Relaxed point defects in Y4O3I4 (Pmm2)

Each is one defect in a periodic cell, named by the atoms that it adds and removes. Nearby atoms may have rearranged, and its site needn't be the most stable one. Unless it was free, the lattice is the bulk crystal's, which may come from another functional.

Y in place of one I atom (I19O15Y21, charge -3, atomic moments summing to 1.8 μB), relaxed in r2SCAN+rVV10:
55
Lattice="7.7834 -7.8023 0 7.7834 0 -9.1707 3.8917 7.8023 9.1707" pbc="T T T"
Y 11.655 -3.886 -9.108
I 9.713 -1.968 -7.279
I 13.613 -5.853 -7.238
Y 15.836 -3.87 -4.797
I 7.804 -0.084 -4.069
I 3.913 0.012 -4.054
I 11.69 -0.01 -4.053
I 7.738 -3.948 -4.013
I 11.638 -3.901 -4.001
Y 5.922 2.024 -2.253
Y 9.723 -5.845 -2.18
Y 9.718 -1.962 -2.172
Y 13.702 -2.02 -2.242
Y 17.441 -2 -2.206
Y 5.856 -1.95 -2.178
Y 13.606 1.947 -2.205
Y 9.657 2 -2.232
O 7.792 -5.831 -1.052
O 11.676 -5.797 -1.094
O 3.889 -1.992 -1.085
O 7.78 -2.009 -1.055
O 11.677 -2.012 -1.085
O 1.95 0.001 -1.067
O 5.842 -0.03 -1.075
O 9.73 -0.046 -1.05
O 13.623 0.033 -1.087
O 11.683 2.01 -1.093
O 15.555 2.026 -1.07
O 11.688 5.802 -1.079
O 15.555 -1.903 -0.996
O 17.504 0.037 -1.036
O 7.778 1.902 -1.016
Y 11.683 0.001 -0.059
Y 7.784 3.896 -0.052
Y 11.706 -3.902 0.031
Y 3.916 0.023 -0.032
Y 7.784 -0.023 0.007
Y 15.549 0.027 0.013
Y 11.644 3.894 0.044
Y 11.659 7.784 -0.008
Y 7.784 -3.917 0.139
I 9.712 -1.98 1.934
I 5.809 -1.934 1.901
I 13.604 -1.937 1.893
I 1.936 1.913 1.927
I 9.736 1.938 1.894
I 5.828 1.965 1.892
I 13.608 1.972 1.896
I 9.722 5.832 1.903
I 11.698 -0.011 5.122
I 7.811 0.086 5.108
I 3.823 3.901 5.133
I 7.75 3.951 5.152
Y 9.729 1.945 7.014
Y 5.823 5.854 6.987

O in place of one Y atom (I20O16Y19, charge +1), loosely relaxed in r2SCAN+rVV10:
55
Lattice="7.7834 -7.8023 0 7.7834 0 -9.1707 3.8917 7.8023 9.1707" pbc="T T T"
Y 11.618 -3.945 -8.897
I 9.738 -1.933 -7.263
I 13.426 -5.957 -7.128
I 3.931 -0.081 -4.114
I 11.698 0.013 -4.055
I 7.78 0.089 -4.131
I 11.666 -3.891 -4.006
I 15.57 -3.861 -3.995
I 7.84 -3.88 -3.95
Y 9.889 -6.062 -2.413
Y 9.693 -1.738 -2.27
Y 17.527 -1.967 -2.166
Y 5.916 -1.798 -2.206
Y 5.859 2.034 -2.159
Y 9.744 2.011 -2.176
Y 13.615 -1.942 -2.127
Y 13.629 1.949 -2.118
O 7.903 -5.984 -1.46
O 7.811 -1.796 -1.262
O 11.595 -5.662 -1.097
O 11.58 -2.091 -1.061
O 2.031 -0.041 -1.12
O 17.512 -0.018 -1.083
O 5.783 0.085 -1.094
O 9.764 0.073 -1.088
O 7.79 2.024 -1.064
O 4.022 -2.132 -1.028
O 15.574 -1.996 -1.048
O 13.613 -0.004 -1.015
O 11.686 2.025 -1.038
O 15.62 2.066 -1.035
O 11.702 5.833 -1.045
O 6.955 -5.152 -0.646
Y 7.785 -7.724 0.004
Y 7.794 -0.018 0.013
Y 3.907 -0.006 0.075
Y 11.65 0.015 0.058
Y 15.6 0.008 0.056
Y 7.812 3.912 0.116
Y 11.661 3.921 0.123
Y 11.782 -3.879 0.248
I 5.84 -1.949 1.812
I 9.771 -1.937 1.82
I 1.927 1.967 1.762
I 13.669 -1.944 1.931
I 5.831 1.963 1.912
I 9.701 1.953 1.914
I 13.537 1.966 1.941
I 9.765 5.834 1.906
I 11.679 -0.082 5.025
I 7.726 -0.026 5.112
I 3.952 3.887 5.196
I 7.862 3.894 5.208
Y 9.707 1.794 6.857
Y 5.887 5.775 7.056

O in place of one Y atom (I20O16Y19, charge -1), relaxed in r2SCAN+rVV10:
55
Lattice="7.7834 -7.8023 0 7.7834 0 -9.1707 3.8917 7.8023 9.1707" pbc="T T T"
Y 15.525 -7.769 -9.162
Y 11.543 -3.902 -8.915
I 13.538 -5.857 -7.325
I 9.661 -2.013 -7.23
I 11.698 -3.896 -4.058
I 3.813 0.011 -4.054
I 7.727 0.076 -4.138
I 7.683 -3.917 -4.018
I 15.563 -3.885 -4.004
I 11.643 0.001 -4.016
Y 5.835 -1.739 -2.285
Y 17.471 -2.012 -2.178
Y 13.575 -1.935 -2.151
Y 9.689 1.919 -2.165
Y 5.771 2.005 -2.163
Y 9.652 -5.784 -2.058
Y 9.643 -2.008 -2.085
Y 13.613 1.963 -2.132
O 7.654 -6 -1.226
O 7.644 -1.824 -1.244
O 9.809 -3.888 -1.145
O 15.524 -2.015 -1.053
O 17.429 -0.079 -1.094
O 5.755 0.057 -1.086
O 7.74 1.992 -1.073
O 11.654 2.011 -1.055
O 11.643 5.79 -1.067
O 3.968 -2.124 -1.04
O 11.695 -1.93 -1.03
O 1.955 -0.053 -1.028
O 9.702 0.014 -1.043
O 13.641 0.05 -1.03
O 3.887 1.968 -1.018
O 15.649 2.111 -1.047
Y 7.727 -0.054 0.007
Y 11.635 0.005 0.04
Y 11.54 -3.887 0.095
Y 3.875 0.012 0.076
Y 15.559 -0.011 0.054
Y 7.732 3.883 0.082
Y 11.609 3.9 0.1
I 13.63 -1.952 1.921
I 5.747 -1.93 1.871
I 9.722 -1.879 1.888
I 1.942 1.867 1.888
I 13.559 1.944 1.938
I 5.828 1.979 1.917
I 9.686 1.998 1.903
I 9.695 5.856 1.902
I 11.637 -0.097 5.065
I 7.718 0.003 5.101
I 3.909 3.873 5.195
I 7.791 3.9 5.206
Y 9.738 1.74 6.891
Y 5.832 5.843 7.048

O in place of one Y atom (I20O16Y19, charge -3), relaxed in r2SCAN+rVV10:
55
Lattice="7.7834 -7.8023 0 7.7834 0 -9.1707 3.8917 7.8023 9.1707" pbc="T T T"
Y 11.706 -3.967 -9.064
I 13.606 -5.875 -7.269
I 9.808 -2.079 -7.296
I 7.827 -3.887 -4.096
I 4.001 -0.081 -4.107
I 7.845 -0.03 -4.056
I 11.72 -3.968 -3.985
I 15.595 -3.955 -3.98
I 11.711 -0.101 -4.046
Y 9.74 -5.969 -2.153
Y 9.763 -2.018 -2.17
Y 13.665 -2.011 -2.166
Y 5.863 1.868 -2.176
Y 9.766 1.892 -2.163
Y 5.846 -2.053 -2.118
Y 17.589 -1.978 -2.105
Y 13.668 1.894 -2.145
O 7.874 -5.682 -1.216
O 2.128 -0.06 -1.205
O 17.394 -0.072 -1.176
O 11.701 5.474 -1.212
O 11.713 -2.055 -1.066
O 15.564 -2.098 -1.051
O 7.844 -2.04 -1.067
O 5.863 -0.078 -1.064
O 9.769 -0.06 -1.059
O 13.653 -0.073 -1.053
O 7.812 1.918 -1.067
O 11.707 1.929 -1.058
O 3.965 1.961 -1.066
O 5.848 -3.945 -1.025
O 3.917 -2.061 -1.038
O 15.551 1.928 -1.025
Y 3.847 -0.061 0.006
Y 7.808 -0.07 0.006
Y 11.721 -0.063 0.012
Y 15.656 -0.076 0.023
Y 7.816 -4.012 0.072
Y 11.708 -3.97 0.074
Y 7.818 3.829 0.087
Y 11.7 3.849 0.118
I 5.912 -1.962 1.943
I 9.76 -2.009 1.898
I 13.616 -2.037 1.913
I 2.026 1.936 1.852
I 5.898 1.902 1.901
I 9.752 1.852 1.907
I 13.616 1.852 1.932
I 9.712 5.732 1.86
I 7.776 -0.061 5.092
I 11.704 -0.075 5.101
I 3.915 3.745 5.098
I 7.783 3.83 5.164
Y 9.818 1.853 7.109
Y 5.819 5.82 7.063

O in place of one Y atom (I20O16Y19, charge -5), loosely relaxed in r2SCAN+rVV10:
55
Lattice="7.7834 -7.8023 0 7.7834 0 -9.1707 3.8917 7.8023 9.1707" pbc="T T T"
I 13.579 -5.828 -7.388
I 9.79 -1.959 -7.326
I 15.193 -3.673 -4.606
I 3.914 -0.029 -4.103
I 7.862 -0.028 -4.059
I 7.732 -3.945 -4.037
I 11.541 -3.949 -4.018
I 11.75 -0.125 -4.003
Y 5.878 -1.939 -2.283
Y 9.798 -5.882 -2.233
Y 13.68 -1.998 -2.167
Y 9.763 -1.92 -2.175
Y 13.545 1.945 -2.213
Y 17.358 -2.454 -2.076
Y 6.492 2.19 -2.096
O 8.268 3.567 -1.899
O 7.794 -5.859 -1.173
O 3.917 -2.007 -1.187
O 5.924 -0.066 -1.196
O 7.781 -2.124 -1.137
O 11.722 -2.03 -1.086
O 1.976 -0.034 -1.147
O 13.63 -0.007 -1.096
O 17.506 -0.049 -1.125
O 3.942 1.988 -1.13
O 15.558 1.99 -1.143
O 11.719 5.737 -1.136
O 15.523 -1.903 -0.956
O 9.703 -0.181 -0.926
O 11.857 2.04 -0.917
O 7.432 1.84 -0.274
Y 4.004 0.032 -0.161
Y 11.639 0.059 -0.071
Y 7.784 -3.983 -0.014
Y 11.772 -3.954 -0.009
Y 15.569 0.02 -0.023
Y 7.824 -0.153 0.085
Y 11.729 3.893 0.127
Y 7.986 3.871 0.176
I 5.781 -1.953 1.755
I 1.786 1.848 1.807
I 9.768 -2.069 1.902
I 13.639 -1.953 1.918
I 9.826 1.9 2.035
I 13.725 1.934 1.951
I 9.807 5.946 1.994
I 5.489 1.909 2.126
I 11.722 0 5.083
I 7.817 0.065 5.089
I 7.784 3.896 5.111
I 3.85 3.872 5.161
Y 9.715 1.848 6.922
Y 5.83 5.813 6.889
Y 11.663 -0.082 9.037
Y 7.752 3.901 9.118

O in place of one Y atom (I20O16Y19, charge -2, atomic moments summing to 0.5 μB), relaxed in r2SCAN+rVV10:
55
Lattice="7.7834 -7.8023 0 7.7834 0 -9.1707 3.8917 7.8023 9.1707" pbc="T T T"
Y 15.522 -7.751 -9.156
Y 11.615 -3.901 -9.044
I 13.539 -5.865 -7.325
I 9.674 -2.019 -7.253
I 11.707 -3.91 -4.064
I 7.736 0.057 -4.104
I 7.694 -3.906 -4.039
I 15.551 -3.883 -3.995
I 3.85 -0.017 -4.04
I 11.649 -0.003 -4.032
Y 17.469 -1.954 -2.176
Y 5.836 -1.903 -2.17
Y 13.572 -1.945 -2.158
Y 5.778 1.949 -2.16
Y 9.688 1.918 -2.169
Y 13.593 1.949 -2.153
Y 9.65 -5.794 -2.072
Y 9.651 -2.009 -2.089
O 7.696 -5.986 -1.192
O 9.828 -3.896 -1.16
O 7.703 -1.823 -1.207
O 15.522 -2.009 -1.061
O 5.768 0.019 -1.063
O 17.429 -0.038 -1.073
O 7.745 1.986 -1.073
O 11.647 2.01 -1.06
O 11.631 5.807 -1.069
O 3.877 -2.033 -1.043
O 11.696 -1.941 -1.033
O 1.936 -0.029 -1.031
O 9.718 0.018 -1.045
O 13.608 0.022 -1.047
O 3.895 1.955 -1.026
O 15.548 2.022 -1.046
Y 7.738 -0.061 0.009
Y 11.64 0.002 0.038
Y 15.538 -0.001 0.039
Y 11.55 -3.9 0.079
Y 3.864 -0.002 0.064
Y 7.73 3.885 0.066
Y 11.632 3.909 0.079
I 13.631 -1.954 1.915
I 5.762 -1.926 1.865
I 9.74 -1.883 1.894
I 1.955 1.877 1.903
I 13.564 1.946 1.917
I 5.83 1.986 1.913
I 9.694 2 1.901
I 9.698 5.843 1.899
I 11.636 -0.057 5.082
I 7.744 0.016 5.118
I 3.865 3.88 5.199
I 7.73 3.898 5.186
Y 9.73 1.906 7.002
Y 5.811 5.871 7.029

O in place of one I atom (I19O16Y20, charge +1), relaxed in r2SCAN+rVV10:
55
Lattice="7.7834 -7.8023 0 7.7834 0 -9.1707 3.8917 7.8023 9.1707" pbc="T T T"
Y 11.689 -3.925 -9.078
I 13.894 -5.888 -7.196
I 9.731 -1.697 -7.199
I 7.76 -3.946 -4
I 11.707 -3.926 -3.986
I 3.898 -0.019 -4.018
I 7.805 -0.033 -4.021
I 11.67 -0.019 -4.011
I 15.574 -3.953 -3.949
Y 5.842 -1.977 -2.212
Y 13.635 -1.956 -2.179
Y 17.495 -1.998 -2.182
Y 5.841 1.907 -2.163
Y 13.628 1.915 -2.152
Y 9.731 -5.881 -2.105
Y 9.737 -1.991 -2.121
Y 9.729 1.9 -2.132
O 3.9 -2.045 -1.068
O 7.758 -1.994 -1.063
O 11.712 -1.978 -1.053
O 17.489 -0.054 -1.063
O 5.85 -0.043 -1.066
O 11.666 5.748 -1.056
O 7.771 -5.873 -0.997
O 9.733 -3.948 -1.003
O 15.565 -2.035 -1.046
O 9.732 -0.05 -1.007
O 1.945 -0.019 -0.993
O 13.64 -0.016 -1.032
O 3.906 1.935 -0.993
O 7.771 1.959 -1.016
O 11.683 1.967 -1.017
O 15.587 1.972 -1.023
Y 7.739 -3.902 0.034
Y 11.723 -3.894 0.038
Y 3.942 -0.091 0.004
Y 7.773 -0.036 0.041
Y 15.569 -0.041 0.043
Y 11.622 7.707 0.004
Y 11.698 -0.018 0.054
Y 7.772 3.873 0.1
Y 11.666 3.866 0.115
I 5.842 -2.002 1.928
I 13.626 -1.95 1.936
I 9.729 5.773 1.928
I 9.736 -2.246 1.987
I 9.669 1.823 1.954
I 5.571 1.928 1.969
I 13.686 2.011 1.955
I 7.781 -0.029 5.126
I 11.685 -0.041 5.158
I 3.888 3.857 5.225
I 7.775 3.863 5.2
Y 9.726 1.902 7.004
Y 5.832 5.825 7.014

O in place of one I atom (I19O16Y20, charge -1), loosely relaxed in r2SCAN+rVV10:
55
Lattice="7.7834 -7.8023 0 7.7834 0 -9.1707 3.8917 7.8023 9.1707" pbc="T T T"
Y 11.72 -3.887 -9.105
I 13.804 -5.909 -7.251
I 9.749 -1.66 -7.244
I 3.912 -0.036 -4.063
I 7.832 0.029 -4.065
I 7.76 -3.9 -4.037
I 11.702 -3.883 -4.027
I 15.614 -3.915 -3.988
I 11.681 0.028 -4.04
Y 5.869 -1.976 -2.161
Y 9.737 -1.959 -2.204
Y 17.509 -1.947 -2.161
Y 5.888 1.939 -2.222
Y 9.73 -5.792 -2.066
Y 13.595 -1.986 -2.129
Y 9.74 1.93 -2.131
Y 13.61 1.926 -2.139
O 7.679 -5.838 -1.203
O 3.995 1.962 -1.194
O 3.896 -1.992 -1.073
O 7.809 -2.01 -1.06
O 1.948 -0.018 -1.096
O 5.865 -0.021 -1.076
O 17.489 -0.012 -1.065
O 11.676 5.816 -1.054
O 11.664 -2.002 -1.038
O 15.565 -2.011 -1.049
O 9.738 -0.013 -1.03
O 13.619 -0.015 -1.023
O 7.798 1.976 -1.037
O 11.683 1.992 -1.012
O 15.551 1.987 -1.033
Y 3.891 0.045 -0.051
Y 7.8 -7.735 -0.04
Y 7.781 -0.047 0.017
Y 11.671 -0.042 0.043
Y 15.575 -0.017 0.035
Y 7.984 -4.01 0.063
Y 11.454 -4.013 0.069
Y 7.751 3.881 0.084
Y 11.674 3.921 0.097
O 9.721 -5.34 0.429
I 5.862 -2.003 1.87
I 9.727 -2.018 1.947
I 13.618 -1.96 1.905
I 5.646 1.897 1.915
I 9.698 1.911 1.929
I 13.657 2.026 1.933
I 9.738 5.823 1.89
I 7.758 -0.026 5.128
I 11.675 -0.025 5.101
I 3.878 3.861 5.216
I 7.74 3.874 5.175
Y 9.673 1.947 6.948
Y 5.836 5.86 6.985

I in place of one Y atom (I21O15Y19, charge +2), relaxed in r2SCAN+rVV10:
55
Lattice="7.7834 -7.8023 0 7.7834 0 -9.1707 3.8917 7.8023 9.1707" pbc="T T T"
Y 11.59 -3.922 -8.943
I 13.568 -5.911 -7.29
I 9.706 -1.993 -7.261
I 7.775 -3.905 -4.181
I 3.896 0.005 -4.101
I 7.777 0.061 -4.112
I 11.598 -3.902 -3.972
I 15.526 -3.871 -4.011
I 11.697 -0.018 -4.05
Y 9.757 -6.057 -2.296
Y 5.808 -1.743 -2.301
Y 9.737 -1.748 -2.312
Y 17.513 -2.008 -2.187
Y 5.813 2.039 -2.16
Y 9.723 2.004 -2.189
Y 13.608 -1.95 -2.141
Y 13.63 1.942 -2.139
O 7.805 -5.999 -1.156
O 7.761 -1.809 -1.157
O 11.561 -5.692 -1.06
O 4.009 -2.108 -1.065
O 11.564 -2.07 -1.069
O 15.565 -2.007 -1.063
O 2 -0.084 -1.091
O 17.522 -0.055 -1.096
O 5.784 0.083 -1.094
O 9.718 0.051 -1.097
O 7.766 2.042 -1.065
O 11.676 2.004 -1.059
O 15.678 2.067 -1.071
O 11.691 5.757 -1.063
O 13.62 -0.004 -1.037
I 7.781 -3.9 -0.598
Y 11.645 0.01 0.041
Y 15.597 -0.014 0.04
Y 3.892 -0.001 0.085
Y 7.773 0.092 0.067
Y 7.794 3.923 0.129
Y 11.658 3.875 0.132
Y 11.687 7.708 0.066
Y 11.757 -3.882 0.234
I 5.78 -1.868 1.89
I 9.782 -1.882 1.877
I 13.661 -1.938 1.917
I 2.006 1.865 1.89
I 13.59 1.927 1.906
I 5.871 1.997 1.919
I 9.714 1.962 1.907
I 9.738 5.843 1.909
I 11.698 -0.071 5.07
I 7.774 0.005 5.108
I 3.92 3.866 5.171
I 7.854 3.907 5.199
Y 9.722 1.745 6.859
Y 5.858 5.763 7.015

I in place of one Y atom (I21O15Y19, charge -2), loosely relaxed in r2SCAN+rVV10:
55
Lattice="7.7834 -7.8023 0 7.7834 0 -9.1707 3.8917 7.8023 9.1707" pbc="T T T"
Y 11.695 -3.936 -9.14
I 13.64 -5.925 -7.335
I 9.72 -1.947 -7.278
I 15.206 -3.758 -4.319
I 3.845 -0.057 -4.107
I 11.536 -3.958 -4.002
I 7.782 -3.914 -4.004
I 7.729 -0.029 -4.029
I 11.719 -0.033 -4.029
Y 17.526 -1.892 -2.363
Y 13.608 -2 -2.265
Y 5.786 1.908 -2.252
Y 13.657 1.898 -2.254
Y 9.712 -5.871 -2.202
Y 5.833 -1.975 -2.233
Y 9.709 -1.866 -2.181
I 9.74 3.039 -1.817
O 15.625 -2.067 -1.162
O 13.702 -0.105 -1.161
O 17.526 -0.036 -1.154
O 7.777 -5.831 -1.095
O 11.646 -5.832 -1.091
O 3.873 -2.05 -1.111
O 7.741 -2.047 -1.097
O 11.685 -2.043 -1.118
O 5.754 -0.087 -1.137
O 1.93 -0.038 -1.113
O 15.589 1.964 -1.109
O 11.658 5.762 -1.13
O 9.715 -0.127 -0.935
O 7.294 1.963 -0.802
O 12.18 1.959 -0.781
Y 15.574 -0.063 -0.072
Y 11.674 -0.004 -0.066
Y 11.635 -3.913 0.033
Y 3.888 -0.039 -0.033
Y 7.765 0.01 -0.045
Y 7.779 -3.917 0.053
Y 11.87 3.849 0.105
Y 7.588 3.856 0.079
I 5.795 -1.97 1.838
I 13.646 -1.916 1.846
I 9.74 5.76 1.809
I 9.73 -2.04 1.911
I 1.905 1.901 1.866
I 9.748 1.896 1.914
I 5.716 1.942 2.004
I 13.771 1.963 2.013
I 4.231 4.112 4.872
I 7.851 0.026 5.028
I 11.673 0.069 5.063
I 7.893 3.861 5.138
Y 9.743 1.943 6.944
Y 5.839 5.815 6.935
Y 3.887 7.76 9.128

I in place of one Y atom (I21O15Y19, charge -4), loosely relaxed in r2SCAN+rVV10:
55
Lattice="7.7834 -7.8023 0 7.7834 0 -9.1707 3.8917 7.8023 9.1707" pbc="T T T"
Y 11.705 -3.857 -9.103
I 9.984 -2.116 -7.204
I 13.41 -5.179 -6.955
I 3.966 0.002 -4.153
I 7.785 -3.815 -4.13
I 7.82 0.06 -4.107
I 15.567 -3.855 -4.007
I 11.661 -0.049 -4.048
I 11.659 -3.881 -3.921
Y 17.567 -1.977 -2.265
Y 9.743 -1.955 -2.188
Y 5.834 -1.936 -2.199
Y 13.668 -1.908 -2.172
Y 5.825 1.939 -2.231
Y 9.771 1.951 -2.193
Y 9.669 -5.881 -2.126
Y 13.673 1.961 -2.096
O 17.231 -0.004 -1.608
O 11.674 5.426 -1.377
O 7.744 -5.499 -1.295
O 2.096 0.005 -1.227
O 11.718 -5.775 -1.101
O 3.933 -1.978 -1.091
O 7.791 -1.994 -1.116
O 11.704 -1.971 -1.097
O 15.598 -2.034 -1.063
O 5.84 0.019 -1.12
O 9.76 -0.003 -1.105
O 13.694 0.004 -1.053
O 7.795 1.968 -1.149
O 11.696 2.026 -1.062
O 15.625 2.024 -1.007
Y 7.792 0.003 -0.053
Y 11.683 -3.892 0.041
Y 3.844 0.019 -0.027
Y 11.725 0.005 -0.011
Y 15.823 -0.012 -0.038
Y 7.776 3.868 -0.002
Y 7.734 -3.907 0.083
Y 11.652 3.965 0.128
I 11.04 7.581 0.983
I 9.68 -2.063 1.848
I 2.098 2.022 1.836
I 5.928 2.096 1.844
I 13.478 -1.899 1.863
I 5.928 -1.634 1.855
I 9.789 1.64 1.864
I 13.601 1.911 1.871
I 9.214 5.077 2.315
I 11.714 -0.013 5.041
I 7.628 0.055 4.954
I 3.888 3.758 5.009
I 7.707 3.873 5.305
Y 9.758 1.978 6.918
Y 5.812 5.894 7.024

I in place of one Y atom (I21O15Y19, charge -3, atomic moments summing to 0.6 μB), loosely relaxed in r2SCAN+rVV10:
55
Lattice="7.7834 -7.8023 0 7.7834 0 -9.1707 3.8917 7.8023 9.1707" pbc="T T T"
I 10.034 -2.114 -7.156
I 13.473 -5.456 -7.097
I 7.83 -3.819 -4.118
I 3.96 0.03 -4.145
I 7.809 0.094 -4.1
I 11.631 -0.075 -4.03
I 11.706 -3.886 -3.942
I 15.61 -3.791 -3.944
Y 5.845 -1.903 -2.21
Y 9.761 -1.942 -2.193
Y 13.692 -1.913 -2.157
Y 13.617 1.948 -2.17
Y 5.846 1.973 -2.205
Y 9.777 2 -2.155
Y 9.663 -5.851 -2.129
Y 17.664 -1.895 -2.045
O 17.085 0.121 -1.657
O 11.879 5.165 -1.471
O 7.713 -5.505 -1.302
O 2.119 0.019 -1.249
O 11.721 -5.761 -1.099
O 3.929 -1.986 -1.079
O 7.8 -1.974 -1.133
O 11.715 -1.966 -1.09
O 5.847 0.027 -1.11
O 9.767 0.019 -1.107
O 13.676 0.037 -1.078
O 7.808 2.005 -1.099
O 15.607 -1.998 -0.99
O 11.714 2.07 -1.026
O 15.518 2.134 -1.036
Y 3.854 0.038 -0.019
Y 7.802 0.009 -0.044
Y 11.716 0.009 -0.001
Y 15.725 0.081 -0.047
Y 7.757 -3.896 0.066
Y 11.677 -3.889 0.054
Y 3.985 -3.834 0.123
Y 7.779 3.902 0.084
Y 11.605 3.989 0.251
I 11.049 7.257 0.634
I 9.723 -2.064 1.842
I 1.998 1.952 1.773
I 5.88 2.05 1.849
I 13.518 -1.875 1.866
I 5.955 -1.74 1.854
I 9.768 1.612 1.892
I 13.575 1.921 1.898
I 9.247 5.043 2.435
I 7.556 0.125 4.921
I 3.842 3.672 4.94
I 11.672 -0.069 5.079
I 7.617 3.919 5.307
Y 9.72 2.056 6.876
Y 5.879 5.967 6.941

I in place of one O atom (I21O14Y20, charge +1), relaxed in r2SCAN+rVV10:
55
Lattice="7.7834 -7.8023 0 7.7834 0 -9.1707 3.8917 7.8023 9.1707" pbc="T T T"
Y 7.805 -0.019 -9.158
Y 11.678 -3.888 -9.114
I 13.616 -5.782 -7.264
I 9.769 -1.968 -7.309
I 15.527 -3.736 -4.197
I 11.831 -0.151 -4.17
I 3.787 -0.117 -4.203
I 11.567 -3.921 -4.092
I 7.834 0.026 -4.123
I 7.754 -3.925 -4.023
Y 5.473 1.811 -2.561
Y 10.118 1.787 -2.564
Y 9.653 -5.89 -2.238
Y 5.823 -1.99 -2.247
Y 9.748 -1.991 -2.237
Y 13.7 1.916 -2.216
Y 13.681 -1.995 -2.097
Y 17.477 -1.981 -2.093
O 11.614 -5.84 -1.152
O 5.832 -0.032 -1.166
O 9.747 -0.044 -1.153
O 7.773 -5.833 -1.077
O 7.786 -2.07 -1.131
O 3.889 -2.012 -1.126
O 11.685 -2.029 -1.092
O 1.938 -0.024 -1.102
O 11.744 1.961 -1.141
O 15.591 2.007 -1.074
I 7.803 2.404 -1.132
O 11.674 5.777 -1.053
O 13.646 -0.019 -1.048
O 17.511 -0.016 -1.021
O 15.578 -1.99 -0.87
Y 11.649 -3.944 0.038
Y 7.784 -0.241 0.026
Y 3.899 -0.023 -0.043
Y 11.664 -0.018 -0.026
Y 7.78 -3.95 0.061
Y 15.576 0.083 0.065
Y 11.698 3.864 0.061
Y 7.794 4.368 0.8
I 9.708 -1.983 1.863
I 5.835 -1.915 1.856
I 1.951 1.92 1.877
I 5.809 1.995 1.925
I 9.776 1.955 1.939
I 13.631 1.99 1.876
I 13.433 -1.774 2.065
I 9.906 6.03 2.099
I 7.825 0.014 5.149
I 11.632 -0.042 5.132
I 3.948 3.923 5.094
I 7.785 3.882 5.129
Y 9.733 1.911 6.971
Y 5.816 5.832 6.975

I in place of one O atom (I21O14Y20, charge +3), loosely relaxed in r2SCAN+rVV10:
55
Lattice="7.7834 -7.8023 0 7.7834 0 -9.1707 3.8917 7.8023 9.1707" pbc="T T T"
Y 11.655 -3.889 -9.056
Y 7.793 -0.002 -9.127
I 9.819 -1.966 -7.26
I 13.585 -5.762 -7.225
I 15.764 -3.636 -4.243
I 11.69 -0.083 -4.073
I 7.815 0.055 -4.11
I 7.834 -3.914 -4.024
I 11.744 -3.911 -4.04
Y 5.346 1.431 -2.775
Y 9.945 1.922 -2.399
Y 9.602 -5.907 -2.234
Y 5.809 -2.105 -2.234
Y 9.742 -1.98 -2.209
Y 13.733 -1.84 -2.175
Y 13.65 1.974 -2.195
Y 17.465 -1.967 -2.032
O 11.657 -5.841 -1.219
O 5.787 -0.086 -1.237
I 7.327 2.677 -1.172
O 7.75 -5.821 -1.056
O 7.78 -2.062 -1.12
O 11.781 -2.133 -1.088
O 3.87 -2.035 -1.112
O 1.931 -0.014 -1.089
O 9.672 0.031 -1.132
O 13.617 0.01 -1.062
O 11.688 1.992 -1.091
O 17.473 -0.012 -0.966
O 15.554 2.022 -1.041
O 11.656 5.78 -0.996
O 15.518 -2.009 -0.793
Y 7.717 -0.184 -0.012
Y 3.878 -0.051 -0.018
Y 11.651 0.001 -0.022
Y 11.529 -4.011 0.078
Y 7.748 -3.94 0.102
Y 15.54 0.112 0.107
Y 11.714 3.879 0.137
Y 8.061 4.365 0.971
I 9.73 -1.951 1.814
I 5.866 -1.908 1.861
I 1.922 1.936 1.897
I 9.701 1.914 1.926
I 13.573 1.947 1.921
I 13.459 -1.912 1.981
I 5.757 1.968 1.974
I 9.997 6.083 2.213
I 7.471 7.6 4.862
I 7.834 3.842 5.117
I 11.516 -0.055 5.165
I 7.739 0.045 5.173
I 3.985 3.89 5.154
Y 9.7 1.903 7.007
Y 5.784 5.818 7.007

I in place of one O atom (I21O14Y20, charge -1), loosely relaxed in r2SCAN+rVV10:
55
Lattice="7.7834 -7.8023 0 7.7834 0 -9.1707 3.8917 7.8023 9.1707" pbc="T T T"
Y 11.666 -3.89 -9.155
I 13.619 -5.751 -7.284
I 9.786 -1.978 -7.321
I 15.386 -3.712 -4.285
I 11.884 -0.234 -4.206
I 3.825 -0.125 -4.159
I 11.508 -3.963 -4.108
I 7.854 0.047 -4.108
I 7.723 -3.907 -4.034
Y 10.193 1.719 -2.624
Y 5.515 1.87 -2.515
Y 5.823 -1.983 -2.255
Y 9.759 -1.967 -2.261
Y 9.651 -5.876 -2.233
Y 13.685 1.914 -2.206
Y 13.679 -2.019 -2.083
Y 17.462 -2.145 -2.005
O 5.846 0.004 -1.173
I 7.935 2.522 -1.177
O 7.763 -5.837 -1.073
O 11.607 -5.844 -1.14
O 3.888 -1.998 -1.144
O 7.782 -2.037 -1.146
O 11.684 -2.022 -1.09
O 1.933 -0.028 -1.093
O 9.744 -0.043 -1.103
O 11.76 1.914 -1.124
O 15.596 1.985 -1.076
O 17.508 -0.053 -1.01
O 13.646 -0.032 -1.034
O 11.695 5.772 -1.046
O 15.532 -2.007 -0.828
Y 3.894 -0.019 -0.064
Y 7.784 -3.923 0.03
Y 11.638 -3.941 0.029
Y 7.785 -0.174 -0.018
Y 11.666 -0.027 -0.009
Y 11.686 7.766 0.001
Y 15.574 0.059 0.063
Y 11.636 3.842 0.063
Y 7.838 4.371 0.891
I 5.829 -1.899 1.798
I 9.673 -1.979 1.86
I 1.949 1.914 1.888
I 5.822 2 1.914
I 13.632 1.985 1.885
I 9.781 1.945 1.979
I 13.41 -1.777 2.075
I 9.916 6.087 2.165
I 11.669 0.029 5.143
I 7.763 3.873 5.111
I 3.904 3.968 5.059
I 7.856 0.002 5.174
Y 9.734 1.879 6.969
Y 5.797 5.824 6.951
